Relaxed surfaces of MgP2Be2O8 (P-3c1)

Miller indices refer to the conventional cell with roughly a = 4.7 Å, c = 14.0 Å. A slab's termination, or an adsorbate's site, needn't be the most stable one. Unless it was free, the lattice is the bulk crystal's, which may come from another functional.

A (01-12) slab (12 Be, 6 Mg, 48 O and 12 P atoms), relaxed in r2SCAN:
78
Lattice="4.6834 0 0 0 16.045 0 0 0 24.3432" pbc="T T F"
O 0.816 2.673 7.224
O 1.525 10.695 7.224
Be 2.173 2.04 7.599
Be 0.169 10.062 7.599
O 2.331 0.552 7.816
O 0.011 8.575 7.816
O 0.747 6.168 7.99
O 1.595 14.19 7.99
O 3.17 3.212 8.058
O 3.855 11.234 8.058
P 4.617 2.766 8.461
P 2.408 10.788 8.461
P 0.061 7.315 8.684
P 2.281 15.338 8.684
Mg 2.198 5.089 8.844
Mg 0.143 13.112 8.844
O 3.278 6.938 9.099
O 3.747 14.961 9.099
O 4.54 1.457 9.181
O 2.485 9.479 9.181
O 0.543 3.865 9.378
O 1.799 11.887 9.378
Be 4.65 0.063 9.893
Be 2.375 8.086 9.893
O 0.814 7.605 10.036
O 1.528 15.628 10.036
O 3.12 4.681 10.716
O 3.905 12.704 10.716
Be 4.64 4.058 10.866
Be 2.385 12.081 10.866
O 4.074 0.235 11.456
O 2.951 8.257 11.456
O 0.009 2.681 11.602
O 2.333 10.703 11.602
O 0.87 5.213 11.65
O 1.471 13.235 11.65
P 2.316 4.785 12.043
P 0.026 12.808 12.043
Mg 4.657 7.087 12.172
Mg 2.368 15.11 12.172
P 0.026 1.366 12.3
P 2.316 9.389 12.3
O 1.471 0.939 12.693
O 2.333 3.471 12.741
O 0.87 8.961 12.693
O 0.009 11.494 12.741
O 2.951 5.917 12.887
O 4.074 13.939 12.887
Be 2.385 2.093 13.477
Be 4.64 10.116 13.477
O 3.905 1.47 13.627
O 3.12 9.493 13.627
O 0.814 6.569 14.307
O 1.528 14.592 14.307
Be 2.375 6.088 14.45
Be 4.65 14.111 14.45
O 1.799 2.287 14.965
O 0.543 10.309 14.965
O 2.485 4.695 15.162
O 3.278 7.236 15.244
O 4.54 12.718 15.162
O 3.747 15.258 15.244
Mg 0.143 1.062 15.499
Mg 2.198 9.085 15.499
P 0.061 6.859 15.66
P 2.281 14.881 15.66
P 2.408 3.386 15.882
P 4.617 11.409 15.882
O 3.855 2.94 16.285
O 3.17 10.962 16.285
O 0.747 8.006 16.353
O 1.595 16.029 16.353
O 0.011 5.599 16.527
O 2.331 13.622 16.527
Be 0.169 4.112 16.744
Be 2.173 12.135 16.744
O 1.525 3.479 17.119
O 0.816 11.501 17.119
